Relaxed point defects in AlS (R3m)

Each is one defect in a periodic cell, named by the atoms that it adds and removes. Nearby atoms may have rearranged, and its site needn't be the most stable one. Unless it was free, the lattice is the bulk crystal's, which may come from another functional.

One interstitial Br atom (Al24BrS24, charge -1), loosely relaxed in r2SCAN+rVV10:
49
Lattice="10.6898 0 0 1.7816 7.2004 7.939 5.3449 -5.1431 7.939" pbc="T T T"
Al 1.859 1.908 2.164
Al 3.649 -0.141 2.644
Al 7.103 0.018 2.579
Al 10.602 -0.01 2.612
S 7.107 2.124 3.528
S 12.421 -1.059 3.617
S 10.682 2.061 3.616
S 5.433 -1.101 3.713
S 8.844 -1.046 3.664
S 3.609 1.88 3.728
S 7.052 0.303 6.486
S 8.938 -3.111 6.642
S 5.288 -3.009 6.803
S 12.403 3.16 6.836
S 8.872 3.28 6.754
S 12.442 -3.004 6.884
S 3.527 0.089 6.885
S 10.591 0.06 6.908
S 5.296 3.213 6.866
S 3.516 6.241 6.943
Al 7.181 -1.849 7.271
Al 5.365 1.126 7.844
Al 8.771 1.219 7.768
Al 12.408 -5.076 7.923
Al 10.577 -2.053 7.88
Al 14.228 -1.98 7.905
Al 12.403 1.111 7.888
Al 3.486 4.169 7.916
Al 10.643 4.248 7.878
Al 7.093 4.269 7.875
Al 5.378 -5 8.027
Al 8.767 -5.006 8.053
S 7.557 -1.202 9.325
Al 10.544 -2.154 10.444
Al 8.782 1.059 10.353
Al 14.289 -2.053 10.469
Al 12.387 1.041 10.451
Al 5.279 1.123 10.455
Al 7.129 4.146 10.461
Al 10.641 4.147 10.47
Al 14.162 4.132 10.474
S 10.55 -0.023 11.374
S 14.208 0.043 11.469
S 8.893 3.079 11.493
S 12.399 3.077 11.519
S 5.286 3.175 11.483
Br 7.024 0.342 11.969
S 12.388 1.174 14.806
S 16.008 1.175 14.837

One interstitial Br atom (Al24BrS24, charge +1), relaxed in r2SCAN+rVV10:
49
Lattice="10.6898 0 0 1.7816 7.2004 7.939 5.3449 -5.1431 7.939" pbc="T T T"
Al 3.522 0.011 2.425
Al 7.101 0.09 2.471
Al 10.657 0.089 2.481
S 5.32 -1.028 3.435
S 8.876 -1.004 3.441
S 3.524 2.091 3.419
S 12.434 -1.004 3.481
S 6.924 1.976 3.84
S 10.811 1.993 3.828
Al 8.868 3.114 4.131
S 5.423 -3.126 6.495
S 12.319 -3.137 6.476
S 3.535 0.166 6.479
S 8.88 3.103 6.617
S 8.869 -3.049 6.805
S 7.073 -0.001 6.79
S 10.685 -0.008 6.798
S 5.295 3.117 6.759
S 12.444 3.112 6.752
Al 14.213 -2.031 6.936
Al 7.034 -2.076 7.807
Al 10.712 -2.09 7.801
Al 5.259 1.037 7.787
Al 8.877 1.01 7.772
Al 12.498 1.036 7.786
Al 3.521 4.172 7.789
Al 7.063 4.159 7.76
Al 10.686 4.16 7.766
Br 14.201 -2.035 9.244
Al 7.128 4.116 10.344
Al 7.022 -2.061 10.407
Al 10.721 -2.072 10.405
Al 5.26 1.015 10.404
Al 12.497 1.022 10.401
Al 8.88 1.072 10.359
Al 10.632 4.124 10.351
Al 14.207 4.156 10.359
S 7.092 0.024 11.381
S 10.671 0.016 11.371
S 5.321 3.122 11.361
S 8.885 3.1 11.423
S 12.419 3.117 11.371
S 14.226 0.225 11.766
S 8.858 1.066 14.668
S 12.435 1.065 14.69
S 16.014 1.092 14.733
Al 7.117 2.142 15.739
Al 10.635 2.07 15.731
Al 14.209 2.14 15.729

One interstitial Br atom (Al24BrS24, atomic moments summing to 0.3 μB), loosely relaxed in r2SCAN+rVV10:
49
Lattice="10.6898 0 0 1.7816 7.2004 7.939 5.3449 -5.1431 7.939" pbc="T T T"
Al 1.826 2.131 2.506
Al 3.566 -0.055 2.619
Al 7.098 0.049 2.56
Al 10.638 0.006 2.605
S 7.095 2.134 3.544
S 5.368 -1.063 3.61
S 8.853 -1.029 3.605
S 12.422 -1.048 3.639
S 10.603 2.052 3.713
S 3.651 1.915 3.823
S 7.057 0.284 6.473
S 8.948 -3.129 6.628
S 8.876 3.239 6.748
S 5.293 -3.037 6.791
S 12.416 3.147 6.829
S 5.29 3.197 6.842
S 12.447 -3.01 6.867
S 10.598 0.041 6.912
S 3.527 0.065 6.877
S 3.528 6.245 6.919
Al 7.175 -1.87 7.218
Al 5.358 1.111 7.825
Al 8.778 1.183 7.777
Al 12.429 -5.064 7.917
Al 10.585 -2.068 7.881
Al 14.233 -1.995 7.898
Al 12.412 1.097 7.888
Al 3.495 4.167 7.905
Al 7.1 4.203 7.865
Al 10.643 4.195 7.876
Al 5.339 -5.051 7.968
Al 8.852 -5.052 7.957
S 7.557 -1.239 9.279
Al 5.273 1.127 10.444
Al 8.803 1.104 10.377
Al 7.114 4.127 10.45
Al 10.554 -2.12 10.453
Al 14.256 -2.029 10.474
Al 12.398 1.053 10.456
Al 10.642 4.137 10.465
Al 14.163 4.141 10.479
S 10.559 0.002 11.39
S 14.213 0.051 11.484
S 8.885 3.116 11.514
S 12.403 3.09 11.524
S 5.279 3.17 11.488
Br 7.038 0.331 11.945
S 12.424 1.127 14.807
S 16.009 1.135 14.836
